Relaxed surfaces of Ni3Pt2Te (P4/nmm)

Miller indices refer to the conventional cell with roughly a = 3.8 Å, c = 13.1 Å. A slab's termination, or an adsorbate's site, needn't be the most stable one. Unless it was free, the lattice is the bulk crystal's, which may come from another functional.

A (001) slab (6 Ni, 4 Pt and 2 Te atoms, net moment 5.1 μB), relaxed in r2SCAN:
12
Lattice="3.8112 0 0 0 3.8112 0 0 0 24.6974" pbc="T T F"
Te 0.953 0.953 7.128
Ni 2.858 0.953 8.748
Ni 0.953 2.858 8.748
Pt 0.953 0.953 10.553
Pt 2.858 2.858 10.582
Ni 2.858 0.953 12.349
Ni 0.953 2.858 12.349
Pt 0.953 0.953 14.115
Pt 2.858 2.858 14.145
Ni 2.858 0.953 15.949
Ni 0.953 2.858 15.949
Te 2.858 2.858 17.57
